Relaxed surfaces of LaYPb6 (Fm-3m)

Miller indices refer to the conventional cell with roughly a = 9.8 Å. A slab's termination, or an adsorbate's site, needn't be the most stable one. Unless it was free, the lattice is the bulk crystal's, which may come from another functional.

A (111) slab with F added as an adsorbate (1 F, 2 La, 12 Pb and 2 Y atoms), relaxed in RPBE with the first 8 atoms held:
17
Lattice="7.0717 0 0 -3.5358 6.1243 0 0 0 24.301" pbc="T T F"
Pb 0 1.969 6.536
Pb -1.831 5.14 6.536
Pb 1.831 5.14 6.536
La 3.536 2.041 6.769
Y 0 0 9.457
Pb 3.536 0 9.457
Pb -1.768 3.062 9.457
Pb 1.768 3.062 9.457
La 0.01 4.087 12.201
Pb 1.699 0.98 12.398
Pb 5.37 0.99 12.394
Pb 3.543 4.16 12.395
Pb -0.002 1.998 15.226
Y 3.535 2.042 15.163
Pb -1.804 5.123 15.227
Pb 1.814 5.13 15.23
F 3.531 2.033 17.152

A (111) slab with F added as an adsorbate (1 F, 2 La, 12 Pb and 2 Y atoms), relaxed in RPBE with the first 8 atoms held:
17
Lattice="7.0717 0 0 -3.5358 6.1243 0 0 0 24.301" pbc="T T F"
Pb 0 2.03 6.46
Pb -1.778 5.109 6.46
Pb 1.778 5.109 6.46
Y 3.536 2.041 6.93
Pb 1.768 1.021 9.457
Pb 5.304 1.021 9.457
La 0 4.083 9.457
Pb 3.536 4.083 9.457
Y -0.001 0.001 12.081
Pb -1.714 3.094 12.429
Pb 1.715 3.092 12.431
Pb -0.001 6.059 12.434
Pb 0 1.95 15.129
Pb -1.85 5.149 15.129
Pb 1.851 5.149 15.13
La 3.537 2.041 15.49
F 3.532 2.048 17.574

A (111) slab (2 La, 12 Pb and 2 Y atoms), relaxed in RPBE with the first 8 atoms held:
16
Lattice="7.0717 0 0 -3.5358 6.1243 0 0 0 24.301" pbc="T T F"
Pb 0 1.969 6.536
Pb -1.831 5.14 6.536
Pb 1.831 5.14 6.536
La 3.536 2.041 6.769
Y 0 0 9.457
Pb 3.536 0 9.457
Pb -1.768 3.062 9.457
Pb 1.768 3.062 9.457
La 0.002 4.085 12.208
Pb 1.695 0.979 12.32
Pb 5.377 0.98 12.321
Pb 3.537 4.166 12.321
Y 3.532 2.039 14.752
Pb -0.002 2.021 15.269
Pb -1.787 5.111 15.268
Pb 1.787 5.114 15.266

A (111) slab with NH3 added as an adsorbate (3 H, 2 La, 1 N, 12 Pb and 2 Y atoms), relaxed in RPBE with the first 8 atoms held:
20
Lattice="7.0717 0 0 -3.5358 6.1243 0 0 0 24.301" pbc="T T F"
Pb 0 1.969 6.536
Pb -1.831 5.14 6.536
Pb 1.831 5.14 6.536
La 3.536 2.041 6.769
Y 0 0 9.457
Pb 3.536 0 9.457
Pb -1.768 3.062 9.457
Pb 1.768 3.062 9.457
La 0 4.082 12.214
Pb 1.696 0.977 12.328
Pb 5.376 0.977 12.329
Pb 3.536 4.165 12.326
Y 3.536 2.039 14.854
Pb 0 2.03 15.222
Pb -1.775 5.106 15.223
Pb 1.778 5.107 15.223
N 3.532 2.045 17.392
H 2.703 1.573 17.763
H 4.356 1.567 17.767
H 3.535 3.002 17.757

A (111) slab with NH3 added as an adsorbate (3 H, 2 La, 1 N, 12 Pb and 2 Y atoms), relaxed in RPBE with the first 8 atoms held:
20
Lattice="7.0717 0 0 -3.5358 6.1243 0 0 0 24.301" pbc="T T F"
Pb 0 2.03 6.46
Pb -1.778 5.109 6.46
Pb 1.778 5.109 6.46
Y 3.536 2.041 6.93
Pb 1.768 1.021 9.457
Pb 5.304 1.021 9.457
La 0 4.083 9.457
Pb 3.536 4.083 9.457
Y 0 0 12.127
Pb -1.7 3.103 12.346
Pb 1.698 3.101 12.346
Pb 0.001 6.044 12.346
La 3.536 2.041 15.008
Pb -0.006 1.936 15.173
Pb -1.856 5.161 15.173
Pb 1.862 5.151 15.173
N 3.536 2.041 17.775
H 4.307 1.483 18.149
H 2.666 1.653 18.149
H 3.634 2.989 18.149
